Relaxed point defects in Ca3SiO (Pnma)

Each is one defect in a periodic cell, named by the atoms that it adds and removes. Nearby atoms may have rearranged, and its site needn't be the most stable one. Unless it was free, the lattice is the bulk crystal's, which may come from another functional.

One interstitial C atom (CCa48O16Si16, charge +1, atomic moments summing to 0.4 μB), loosely relaxed in r2SCAN:
81
Lattice="-13.2755 0 0 -6.6377 9.3962 6.6563 -6.6377 9.3962 -6.6563" pbc="T T T"
O -19.912 9.411 -6.62
Ca -15.003 9.185 -5.08
Ca -11.669 9.18 -4.958
Ca -8.357 9.325 -5.031
Ca -18.317 9.329 -4.909
Ca -16.491 11.77 -3.603
Ca -10.092 11.773 -3.596
Si -6.665 7.036 -3.455
Si -13.307 7.035 -3.366
Si -19.881 11.765 -3.377
O -16.582 9.404 -3.348
O -9.969 9.405 -3.346
Si -13.26 11.785 -3.305
Ca -16.687 7.036 -3.14
Ca -9.844 7.035 -3.138
Ca -8.24 4.404 -1.752
Ca -14.868 4.554 -1.756
Ca -14.872 9.516 -1.752
Ca -8.245 9.667 -1.749
Ca -21.5 13.846 -1.749
Ca -14.905 13.905 -1.657
Ca -4.892 4.418 -1.609
Ca -11.541 4.558 -1.616
Ca -11.551 9.512 -1.623
Ca -18.174 9.653 -1.617
Ca -18.206 13.86 -1.623
Ca -11.533 13.929 -1.548
Ca -6.64 7.034 -0.452
Ca -19.912 16.43 -0.272
Ca -13.281 7.035 -0.21
O -6.635 4.638 -0.086
Si -16.595 7.038 -0.052
Si -10.031 7.039 -0.06
O -19.91 9.432 -0.088
Si -9.935 2.336 -0.018
Si -3.282 2.325 -0.014
O -13.277 4.696 -0.019
O -13.278 9.372 -0.018
Si -16.559 11.74 -0.014
Si -9.935 11.73 -0.018
O -19.914 14.079 -0.014
O -13.275 14.053 0.036
Si -23.271 16.434 -0.009
Si -16.6 16.433 -0.007
Ca -13.27 16.43 0.029
Ca -13.272 2.362 0.173
Ca -13.27 11.706 0.174
Ca -6.639 2.345 0.298
Ca -19.914 11.725 0.299
Ca -8.327 4.986 1.546
Ca -8.322 9.083 1.548
Ca -15.023 4.822 1.571
Ca -15.018 9.25 1.58
Ca -15 14.143 1.618
Ca -21.65 14.279 1.57
Ca -11.669 4.83 1.707
Ca -5.101 5.01 1.688
Ca -18.373 9.06 1.681
Ca -11.665 9.239 1.704
Ca -18.311 14.288 1.703
Ca -11.686 14.135 1.754
C -6.736 7.035 2.029
Ca -16.73 11.693 3.061
Ca -9.853 11.695 3.056
O -9.921 4.724 3.316
O -3.352 4.726 3.316
Si -13.289 7.033 3.312
O -16.63 9.345 3.316
O -9.92 9.344 3.316
Si -13.245 11.705 3.281
O -16.606 14.061 3.31
O -9.946 14.062 3.31
Si -19.898 11.687 3.35
Ca -16.42 7.035 3.595
Ca -10.08 7.035 3.592
Si -6.642 7.033 3.785
Ca -14.867 9.619 4.912
Ca -11.574 9.607 5.026
Ca -8.269 9.558 5.002
Ca -18.177 9.538 5.103
O -13.276 9.386 6.641

One interstitial C atom (CCa48O16Si16, charge +3, atomic moments summing to 0.3 μB), relaxed in r2SCAN:
81
Lattice="-13.2755 0 0 -6.6377 9.3962 6.6563 -6.6377 9.3962 -6.6563" pbc="T T T"
Ca -18.312 9.193 -4.955
Ca -14.984 9.343 -5.049
Ca -8.343 9.255 -5.041
Ca -11.653 9.196 -4.941
Ca -9.956 11.733 -3.557
Ca -16.727 11.706 -3.458
O -16.587 4.716 -3.341
O -9.947 4.711 -3.3
Si -13.237 7.047 -3.258
Si -6.663 7.046 -3.339
O -16.587 9.376 -3.341
O -9.947 9.381 -3.3
Si -19.906 11.753 -3.342
Si -13.251 11.76 -3.338
O -16.623 14.036 -3.305
Ca -16.514 7.046 -3.144
Ca -9.863 7.046 -3.132
Ca -14.885 4.535 -1.708
Ca -8.192 4.481 -1.738
Ca -14.886 9.559 -1.706
Ca -8.193 9.612 -1.737
Ca -21.515 13.928 -1.731
Ca -14.952 13.867 -1.683
Ca -11.592 4.481 -1.641
Ca -4.921 4.628 -1.633
Ca -18.198 9.465 -1.635
Ca -11.594 9.615 -1.643
Ca -11.536 13.874 -1.599
Ca -18.204 14.018 -1.6
Ca -6.613 7.046 -0.216
Ca -19.974 16.441 -0.197
Ca -13.359 16.441 -0.21
Ca -13.363 7.046 -0.131
Si -23.293 16.442 -0.067
Si -9.948 2.355 -0.004
Si -3.298 2.361 -0.005
O -6.606 4.644 -0.029
O -13.248 4.702 0.004
Si -16.598 7.047 0.006
O -19.881 9.448 -0.029
O -13.248 9.39 0.005
Si -16.574 11.732 -0.003
Si -9.948 11.735 -0.003
O -19.917 14.11 0.003
O -13.282 14.109 -0.039
Si -16.602 16.443 0.009
O -19.917 18.774 0.003
Ca -6.511 2.313 0.122
Ca -19.787 11.778 0.123
Ca -13.278 2.336 0.218
Ca -13.279 11.756 0.221
Si -9.634 7.045 0.342
Ca -8.327 4.515 1.63
Ca -14.98 4.801 1.608
Ca -4.985 4.794 1.647
C -8.325 7.046 1.64
Ca -18.26 9.299 1.645
Ca -14.979 9.291 1.61
Ca -8.327 9.577 1.629
Ca -21.624 14.146 1.605
Ca -14.982 14.234 1.615
Ca -18.292 14.292 1.717
Ca -11.675 14.296 1.702
Ca -11.692 4.784 1.764
Ca -11.691 9.308 1.762
Si -7.02 7.047 2.944
Ca -16.595 11.754 3.102
Ca -10.089 11.782 3.2
O -3.339 4.705 3.316
Si -13.288 7.046 3.318
O -16.615 9.386 3.316
Si -19.889 11.732 3.319
Si -13.269 11.736 3.316
O -9.984 9.451 3.351
Ca -16.474 7.046 3.463
Ca -9.997 7.046 3.531
Ca -14.879 9.559 4.927
Ca -8.314 9.62 4.974
Ca -11.568 9.471 5.055
Ca -18.176 9.611 5.056
O -6.645 9.378 6.617

One interstitial Co atom (Ca48CoO16Si16, charge +3, atomic moments summing to 1.6 μB), relaxed in r2SCAN:
81
Lattice="-13.2755 0 0 -6.6377 9.3962 6.6563 -6.6377 9.3962 -6.6563" pbc="T T T"
Ca -8.377 9.206 -5.1
Ca -15.042 9.375 -5.072
Ca -18.348 9.112 -4.905
Ca -11.708 9.308 -4.908
Ca -9.915 11.726 -3.498
Si -19.85 11.728 -3.407
Ca -16.545 7.01 -3.283
Si -13.28 7.017 -3.349
Si -6.658 7.001 -3.302
O -16.554 9.325 -3.289
O -9.945 9.383 -3.339
Si -13.255 11.728 -3.333
O -16.556 14.131 -3.291
O -9.945 14.071 -3.339
Ca -10.023 7.03 -3.18
Ca -16.431 11.727 -3.154
Ca -8.208 9.427 -1.759
Ca -8.263 4.633 -1.705
Ca -14.921 4.706 -1.72
Ca -14.821 9.359 -1.744
Ca -21.546 14.025 -1.699
Ca -18.213 14.08 -1.65
Ca -14.889 14.101 -1.678
Ca -11.6 4.523 -1.62
Ca -4.965 4.663 -1.646
Ca -18.151 9.374 -1.587
Ca -11.51 9.554 -1.576
Ca -11.573 13.902 -1.637
Ca -13.204 7.052 -0.169
Ca -13.202 16.404 -0.171
Ca -13.565 2.331 -0.071
Si -9.903 2.347 -0.011
Ca -6.579 2.331 0.046
Si -3.356 2.336 -0.014
O -13.316 4.737 -0.047
O -6.65 4.677 0.001
Si -16.613 7.025 -0.013
Si -9.958 7.048 -0.008
Ca -6.68 7.029 -0.045
O -13.268 9.386 0.001
O -6.632 9.384 -0.015
Si -16.592 11.731 0.01
Si -9.91 11.738 -0.012
O -19.908 14.069 -0.018
O -13.268 14.069 -0.001
Si -23.237 16.412 -0.002
Ca -19.958 16.428 -0.047
Si -16.615 16.417 -0.015
O -13.317 18.718 -0.049
O -19.926 18.778 0.001
Ca -19.854 11.726 0.067
Ca -13.375 11.727 0.122
Co -11.554 2.329 1.589
Ca -8.343 4.689 1.642
Ca -14.956 4.854 1.615
Ca -15.019 9.224 1.587
Ca -8.394 9.379 1.552
Ca -21.607 14.078 1.613
Ca -14.957 14.233 1.646
Ca -5.009 4.755 1.688
Ca -11.65 4.945 1.691
Ca -11.709 9.334 1.749
Ca -11.645 14.12 1.685
Ca -18.282 14.155 1.691
Ca -18.345 9.305 1.756
Ca -16.544 11.728 3.159
Si -13.292 7.047 3.349
Si -6.642 7.019 3.309
O -16.602 9.383 3.339
O -9.963 9.385 3.315
Si -19.916 11.729 3.318
Si -13.28 11.736 3.334
Ca -9.973 11.726 3.304
O -16.602 14.072 3.336
O -9.962 14.069 3.315
Ca -9.91 7.051 3.374
Ca -16.66 7.03 3.479
Ca -14.841 9.429 4.893
Ca -8.217 9.356 4.87
Ca -11.542 9.396 5.071
Ca -18.177 9.541 5.101

One interstitial Co atom (Ca48CoO16Si16, charge +1, atomic moments summing to 1.6 μB), relaxed in r2SCAN:
81
Lattice="-13.2755 0 0 -6.6377 9.3962 6.6563 -6.6377 9.3962 -6.6563" pbc="T T T"
Ca -11.57 9.226 -5.011
Ca -8.36 9.209 -5.015
Ca -14.756 9.234 -4.806
Ca -18.447 9.26 -4.802
Ca -16.584 11.735 -3.564
Ca -9.957 11.767 -3.561
O -16.602 4.72 -3.33
O -9.963 4.702 -3.327
Si -13.26 7.034 -3.307
Si -6.675 7.035 -3.316
O -9.963 9.41 -3.317
Si -19.908 11.755 -3.33
Si -13.282 11.754 -3.329
O -16.601 9.412 -3.248
Ca -16.617 7.074 -3.107
Ca -9.968 7.055 -3.065
Ca -8.248 4.545 -1.726
Ca -14.909 4.566 -1.694
Ca -11.622 9.603 -1.665
Ca -8.297 9.589 -1.672
Ca -21.526 13.925 -1.714
Ca -14.903 13.958 -1.707
Ca -11.599 4.534 -1.644
Ca -4.936 4.535 -1.614
Ca -18.236 9.608 -1.605
Ca -14.958 9.576 -1.612
Ca -18.216 13.928 -1.622
Ca -11.595 13.909 -1.633
Ca -13.234 7.055 -0.229
Ca -6.659 7.054 -0.244
Ca -19.917 16.473 -0.232
Ca -13.25 16.474 -0.221
Si -9.956 2.318 -0.056
O -6.564 0.014 0
O -0.087 0.012 0
Si -3.314 2.372 0.009
O -13.276 4.701 0.002
O -6.651 4.702 0
Si -16.612 7.043 -0.014
Si -9.973 7.037 0.012
O -13.271 9.409 0
O -6.655 9.408 -0.001
Si -16.588 11.773 -0.004
Si -9.951 11.776 -0.004
O -19.925 14.118 -0.002
O -13.276 14.118 -0.002
Si -16.611 16.445 -0.024
Si -23.246 16.48 0.063
Ca -13.315 2.346 0.219
Ca -6.641 2.347 0.229
Ca -19.935 11.764 0.237
Ca -13.299 11.764 0.228
Ca -14.986 4.904 1.624
Ca -8.333 4.894 1.63
Ca -18.242 9.207 1.608
Ca -14.964 9.194 1.606
Ca -21.604 14.267 1.643
Ca -14.99 14.296 1.613
Ca -11.677 4.865 1.713
Ca -5.022 4.891 1.704
Ca -8.304 9.227 1.663
Ca -11.627 9.259 1.668
Ca -11.677 14.242 1.722
Ca -18.293 14.282 1.694
Ca -16.596 11.744 3.073
Ca -9.946 11.764 3.093
O -16.602 9.406 3.244
O -16.601 4.729 3.341
O -9.964 4.695 3.314
Si -13.292 7.063 3.324
Si -6.645 7.065 3.33
O -9.964 9.409 3.316
Si -19.944 11.789 3.306
Si -13.247 11.782 3.305
Ca -9.981 7.053 3.53
Ca -16.605 7.085 3.595
Ca -18.448 9.599 4.799
Ca -14.754 9.587 4.801
Ca -11.567 9.593 5.016
Ca -8.356 9.56 5.011
Co -16.602 9.395 6.652

One interstitial Co atom (Ca48CoO16Si16, charge -1), relaxed in r2SCAN:
81
Lattice="-13.2755 0 0 -6.6377 9.3962 6.6563 -6.6377 9.3962 -6.6563" pbc="T T T"
Ca -8.463 9.141 -5.169
Ca -15.146 9.423 -5.176
Ca -11.785 9.283 -4.854
Ca -18.464 9.259 -4.81
Ca -9.892 11.728 -3.597
Si -19.789 11.733 -3.486
Si -13.312 7.033 -3.364
Ca -16.565 7.03 -3.304
Si -6.69 6.996 -3.318
O -16.569 9.333 -3.287
O -9.956 9.376 -3.343
Si -13.232 11.729 -3.331
O -16.569 14.123 -3.29
Ca -16.569 11.728 -3.249
Ca -10.04 7.021 -3.095
Ca -8.121 9.491 -1.859
Ca -8.16 4.573 -1.822
Ca -14.798 4.666 -1.836
Ca -14.766 9.402 -1.834
Ca -21.411 13.96 -1.846
Ca -14.782 14.052 -1.818
Ca -11.473 13.851 -1.553
Ca -11.473 4.402 -1.46
Ca -4.854 4.667 -1.548
Ca -18.085 9.384 -1.505
Ca -11.458 9.605 -1.537
Ca -18.103 14.072 -1.524
Si -9.7 2.334 -0.166
Ca -13.146 7.037 -0.213
Ca -13.148 16.419 -0.21
Ca -6.714 7.023 -0.09
Ca -19.994 16.434 -0.091
O -13.346 18.71 -0.05
Ca -6.565 2.332 0.05
Si -3.372 2.333 -0.031
O -13.344 4.745 -0.049
O -6.634 4.691 -0.013
Si -16.651 7.032 -0.032
Si -9.988 7.037 0.009
O -13.272 9.384 -0.015
O -6.637 9.382 -0.015
Si -16.578 11.73 -0.001
Si -9.873 11.73 -0.029
O -19.913 14.072 -0.015
O -13.273 14.071 -0.015
Si -23.264 16.414 0.013
Si -16.651 16.415 -0.034
O -19.911 18.765 -0.011
Ca -13.57 2.332 0.112
Ca -19.827 11.726 0.101
Ca -13.418 11.727 0.152
Co -11.381 2.33 1.354
Ca -8.492 4.64 1.495
Ca -15.085 4.92 1.505
Ca -15.088 9.168 1.514
Ca -8.456 9.356 1.48
Ca -21.717 14.097 1.495
Ca -15.074 14.285 1.527
Ca -11.812 4.801 1.83
Ca -5.13 4.78 1.788
Ca -18.416 9.272 1.835
Ca -11.774 9.32 1.794
Ca -11.759 14.135 1.78
Ca -18.4 14.186 1.817
Ca -16.532 11.727 3.109
O -3.319 4.683 3.313
Si -6.674 7.02 3.294
Si -13.327 7.062 3.339
O -16.61 9.374 3.317
O -9.964 9.382 3.301
Si -19.909 11.729 3.307
Si -13.235 11.733 3.287
Ca -9.979 11.727 3.269
O -16.609 14.081 3.318
O -9.963 14.073 3.302
Ca -9.927 7.031 3.353
Ca -16.678 7.04 3.566
Ca -8.146 9.394 4.805
Ca -14.786 9.491 4.822
Ca -11.478 9.392 5.123
Ca -18.1 9.659 5.215

One interstitial Co atom (Ca48CoO16Si16, atomic moments summing to 0.9 μB), relaxed in r2SCAN:
81
Lattice="-13.2755 0 0 -6.6377 9.3962 6.6563 -6.6377 9.3962 -6.6563" pbc="T T T"
Ca -8.439 9.146 -5.152
Ca -15.092 9.389 -5.128
Ca -18.41 9.129 -4.859
Ca -11.757 9.244 -4.875
Ca -9.938 11.728 -3.612
Si -19.797 11.73 -3.487
Si -13.311 7.032 -3.362
Ca -16.527 7.019 -3.258
Si -6.693 7.005 -3.306
O -16.565 9.328 -3.294
O -9.951 9.38 -3.344
Si -13.235 11.728 -3.34
O -16.565 14.128 -3.295
Ca -16.54 11.728 -3.232
Ca -10.013 7.025 -3.085
Ca -8.177 4.546 -1.805
Ca -14.817 4.638 -1.829
Ca -14.781 9.43 -1.804
Ca -8.14 9.533 -1.842
Ca -21.423 13.919 -1.834
Ca -14.79 14.026 -1.796
Ca -4.869 4.653 -1.558
Ca -11.472 9.603 -1.55
Ca -11.48 13.853 -1.559
Ca -11.509 4.424 -1.511
Ca -18.103 9.385 -1.53
Ca -18.111 14.07 -1.539
Ca -13.187 7.044 -0.249
Ca -13.187 16.412 -0.25
Si -9.755 2.335 -0.11
O -13.333 4.744 -0.053
Ca -6.73 7.026 -0.118
Ca -20.007 16.43 -0.119
O -13.334 18.713 -0.053
Si -3.37 2.333 -0.04
O -6.644 4.685 -0.011
Si -16.647 7.033 -0.032
Si -9.993 7.03 0.012
O -13.27 9.384 -0.012
O -6.637 9.385 -0.021
Si -16.569 11.729 -0.011
Si -9.875 11.729 -0.026
O -19.912 14.07 -0.022
O -13.27 14.072 -0.013
Si -23.269 16.424 0.013
Si -16.647 16.419 -0.033
O -19.921 18.771 -0.01
Ca -13.593 2.332 0.084
Ca -6.547 2.332 0.09
Ca -19.805 11.727 0.135
Ca -13.387 11.727 0.175
Co -11.44 2.331 1.418
Ca -8.447 4.671 1.536
Ca -15.069 4.914 1.512
Ca -15.07 9.175 1.531
Ca -8.442 9.355 1.492
Ca -21.709 14.1 1.5
Ca -15.062 14.28 1.539
Ca -5.11 4.817 1.773
Ca -11.764 4.931 1.789
Ca -18.395 9.236 1.804
Ca -11.757 9.283 1.779
Ca -18.387 14.22 1.795
Ca -11.748 14.174 1.77
Ca -16.56 11.728 3.075
Ca -10 11.727 3.241
O -3.313 4.679 3.312
Si -6.673 7.022 3.295
Si -13.33 7.053 3.35
O -16.61 9.378 3.324
O -9.966 9.382 3.301
Si -19.904 11.728 3.308
Si -13.248 11.731 3.295
O -16.61 14.077 3.323
O -9.965 14.073 3.301
Ca -9.89 7.041 3.398
Ca -16.65 7.036 3.573
Ca -8.172 9.421 4.818
Ca -14.809 9.514 4.844
Ca -11.5 9.407 5.106
Ca -18.14 9.637 5.155
